Relaxed surfaces of SnIrSb (F-43m)

Miller indices refer to the conventional cell with roughly a = 6.4 Å. A slab's termination, or an adsorbate's site, needn't be the most stable one. Unless it was free, the lattice is the bulk crystal's, which may come from another functional.

A (111) slab (4 Ir, 4 Sb and 4 Sn atoms), relaxed in r2SCAN with the first 6 atoms held:
12
Lattice="4.5263 0 0 -2.2632 3.9199 0 0 0 27.2551" pbc="T T F"
Sb 2.263 1.307 10.856
Ir 0 0 11.78
Sn 0 2.613 12.704
Sb 0 0 14.551
Ir 0 2.613 15.475
Sn 2.263 1.307 16.399
Sb 0 2.613 7.198
Ir 2.263 1.307 8.219
Sn 0 0 8.98
Sb 0 2.613 18.25
Ir 2.263 1.307 19.08
Sn 0 0 20.072

A (331) slab (10 Ir, 10 Sb and 10 Sn atoms), relaxed in r2SCAN with the first 12 atoms held:
30
Lattice="4.5263 0 0 2.2632 9.8649 0 0 0 28.2711" pbc="T T F"
Sb 4.526 4.154 11.566
Ir 2.263 2.596 11.933
Sn 4.526 1.038 12.3
Sb 2.263 7.788 13.034
Ir 4.526 6.23 13.401
Sn 2.263 4.673 13.768
Sb 2.263 1.558 14.503
Ir 0 0 14.87
Sn 4.526 8.307 15.237
Sb 4.526 5.192 15.971
Ir 2.263 3.634 16.338
Sn 4.526 2.077 16.706
Sb 4.527 3.141 7.284
Sn 4.528 0.08 7.739
Ir 2.264 1.724 7.793
Sb 2.262 6.79 8.551
Ir 4.526 5.216 9.118
Sn 2.264 3.765 9.423
Sb 2.264 0.529 10.079
Ir 2.261 8.824 10.504
Sn 4.524 7.298 10.811
Sb 2.265 8.826 17.472
Ir 4.529 7.254 17.784
Sn 2.264 5.731 18.16
Sb 2.264 2.522 18.857
Ir 4.528 1.039 19.175
Sn 4.528 9.324 19.807
Sb 4.528 6.124 20.433
Ir 2.266 4.546 20.482
Sn 4.528 3.08 21.036

A (110) slab (7 Ir, 7 Sb and 7 Sn atoms), relaxed in r2SCAN:
21
Lattice="4.5263 0 0 0 6.4012 0 0 0 27.899" pbc="T T F"
Sn 0 0.015 7.06
Sb 0 3.216 7.106
Ir 2.263 1.624 7.39
Sn 2.263 3.232 9.44
Sb 2.263 6.396 9.407
Ir 0 4.785 9.466
Ir 2.263 1.584 11.678
Sb 0 3.19 11.689
Sn 0 6.386 11.681
Sn 2.263 3.183 13.95
Ir 0 4.79 13.95
Sb 2.263 6.389 13.95
Ir 2.263 1.584 16.221
Sb 0 3.19 16.21
Sn 0 6.386 16.218
Ir 0 4.785 18.433
Sn 2.263 3.232 18.459
Sb 2.263 6.396 18.492
Ir 2.263 1.624 20.509
Sn 0 0.015 20.839
Sb 0 3.216 20.794
